Relaxed structures from a DFT study of these cases:
- Mo in place of one Ir atom in the top plane of the Ir(111) surface
- Mo in place of one Ir atom 2.2 Å below the Ir(111) surface
- Mo in place of one Ir atom 4.4 Å below the Ir(111) surface

They can include metastable forms, forms that only their symmetry keeps from distorting, and reference structures, such as a clean host or a free molecule. Many lattices were held, and may come from another functional. Learned potentials proposed many of the starting structures, and made any amorphous part.

A slab (53 Ir and 1 Mo atoms), relaxed in rev-vdW-DF2 with the first 18 atoms held:
54
Lattice="8.1915 0 0 -4.0958 7.0941 0 0 0 24.6" pbc="T T F"
Ir 1.365 0.788 5.5
Ir 4.096 0.788 5.5
Ir 6.826 0.788 5.5
Ir 0 3.153 5.5
Ir 2.731 3.153 5.5
Ir 5.461 3.153 5.5
Ir -1.365 5.518 5.5
Ir 1.365 5.518 5.5
Ir 4.096 5.518 5.5
Ir 0 0 7.73
Ir 2.731 0 7.73
Ir 5.461 0 7.73
Ir -1.365 2.365 7.73
Ir 1.365 2.365 7.73
Ir 4.096 2.365 7.73
Ir -2.73 4.729 7.73
Ir 0 4.729 7.73
Ir 2.73 4.729 7.73
Ir 0.002 1.574 9.939
Ir 2.73 1.576 9.947
Ir 5.459 1.574 9.939
Ir -1.365 3.941 9.928
Ir 1.369 3.941 9.939
Ir 4.092 3.941 9.94
Ir -2.732 6.309 9.939
Ir 0.001 6.309 9.939
Ir 2.73 6.306 9.936
Ir -0.007 3.157 12.146
Ir 5.467 3.157 12.146
Ir -1.366 5.51 12.145
Ir 1.363 0.788 12.178
Ir 4.096 0.787 12.178
Ir 6.826 0.791 12.176
Ir 2.73 3.155 12.178
Ir 1.362 5.516 12.176
Ir 4.099 5.516 12.176
Ir 2.73 0.016 14.426
Ir -1.366 2.377 14.374
Ir 1.379 2.357 14.426
Ir 4.082 2.357 14.426
Ir -2.721 4.723 14.374
Ir -0.01 4.724 14.374
Ir 2.73 4.733 14.4
Ir 1.368 7.092 14.4
Ir 4.092 7.092 14.4
Ir 0.011 1.568 16.579
Mo 2.731 1.576 16.561
Ir 5.45 1.568 16.579
Ir -1.365 3.941 16.57
Ir 1.378 3.935 16.579
Ir 4.083 3.935 16.579
Ir -2.732 6.32 16.579
Ir 0.001 6.32 16.579
Ir 2.731 6.306 16.593

A slab (53 Ir and 1 Mo atoms), relaxed in rev-vdW-DF2 with the first 18 atoms held:
54
Lattice="8.1915 0 0 -4.0958 7.0941 0 0 0 24.6" pbc="T T F"
Ir 1.365 0.788 5.5
Ir 4.096 0.788 5.5
Ir 6.826 0.788 5.5
Ir 0 3.153 5.5
Ir 2.731 3.153 5.5
Ir 5.461 3.153 5.5
Ir -1.365 5.518 5.5
Ir 1.365 5.518 5.5
Ir 4.096 5.518 5.5
Ir 0 0 7.73
Ir 2.731 0 7.73
Ir 5.461 0 7.73
Ir -1.365 2.365 7.73
Ir 1.365 2.365 7.73
Ir 4.096 2.365 7.73
Ir -2.73 4.729 7.73
Ir 0 4.729 7.73
Ir 2.73 4.729 7.73
Ir 0.008 1.581 9.929
Ir 2.723 1.581 9.929
Ir 5.461 1.573 9.94
Ir -1.364 3.941 9.942
Ir 1.365 3.932 9.929
Ir 4.095 3.941 9.942
Ir -2.73 6.307 9.942
Ir 0.003 6.307 9.94
Ir 2.728 6.307 9.94
Ir 1.365 0.79 12.179
Ir 4.105 0.783 12.172
Ir 6.817 0.783 12.172
Ir 0.001 3.153 12.179
Ir 2.73 3.152 12.179
Ir 5.461 3.154 12.173
Ir -1.366 5.517 12.173
Ir 1.365 5.528 12.172
Ir 4.097 5.517 12.173
Ir 2.768 0.002 14.388
Mo 5.461 0 14.448
Ir 8.153 0.002 14.388
Ir 4.113 2.331 14.388
Ir 6.809 2.331 14.388
Ir 1.365 2.365 14.392
Ir -2.73 4.729 14.382
Ir 0.02 4.761 14.388
Ir 2.71 4.761 14.388
Ir -2.73 6.29 16.55
Ir 0.006 1.58 16.57
Ir 2.723 1.581 16.571
Ir 5.461 1.55 16.582
Ir -1.378 3.949 16.55
Ir 1.366 3.933 16.57
Ir 4.11 3.949 16.55
Ir 0.023 6.32 16.581
Ir 2.708 6.319 16.581

A slab (53 Ir and 1 Mo atoms), relaxed in rev-vdW-DF2 with the first 18 atoms held:
54
Lattice="8.1915 0 0 -4.0958 7.0941 0 0 0 24.6" pbc="T T F"
Ir 1.365 0.788 5.5
Ir 4.096 0.788 5.5
Ir 6.826 0.788 5.5
Ir 0 3.153 5.5
Ir 2.731 3.153 5.5
Ir 5.461 3.153 5.5
Ir -1.365 5.518 5.5
Ir 1.365 5.518 5.5
Ir 4.096 5.518 5.5
Ir 0 0 7.73
Ir 2.731 0 7.73
Ir 5.461 0 7.73
Ir -1.365 2.365 7.73
Ir 1.365 2.365 7.73
Ir 4.096 2.365 7.73
Ir -2.73 4.729 7.73
Ir 0 4.729 7.73
Ir 2.73 4.729 7.73
Ir -0.004 1.574 9.95
Ir 2.73 1.58 9.944
Ir 5.465 1.574 9.95
Ir 1.369 3.939 9.945
Ir 4.092 3.939 9.945
Ir 2.73 6.31 9.95
Ir -1.365 3.949 9.954
Ir -2.724 6.302 9.954
Ir -0.007 6.302 9.954
Ir 1.382 0.76 12.179
Ir 4.078 0.76 12.179
Ir 6.825 0.788 12.181
Ir -0.017 3.182 12.179
Ir 2.73 3.153 12.175
Ir 5.476 3.182 12.179
Mo -1.366 5.518 12.177
Ir 1.331 5.517 12.179
Ir 4.128 5.517 12.179
Ir 5.461 0.001 14.395
Ir 8.189 0.001 14.395
Ir 1.368 2.367 14.39
Ir 4.09 2.367 14.39
Ir 6.825 2.363 14.395
Ir -2.723 4.734 14.395
Ir -0.01 4.734 14.395
Ir 2.729 4.725 14.39
Ir -1.366 7.084 14.395
Ir 0.009 1.582 16.573
Ir 2.73 1.585 16.6
Ir 5.451 1.582 16.573
Ir -1.366 3.939 16.586
Ir 1.374 3.936 16.6
Ir 4.087 3.936 16.6
Ir -2.732 6.307 16.586
Ir 0.001 6.307 16.586
Ir 2.73 6.294 16.573
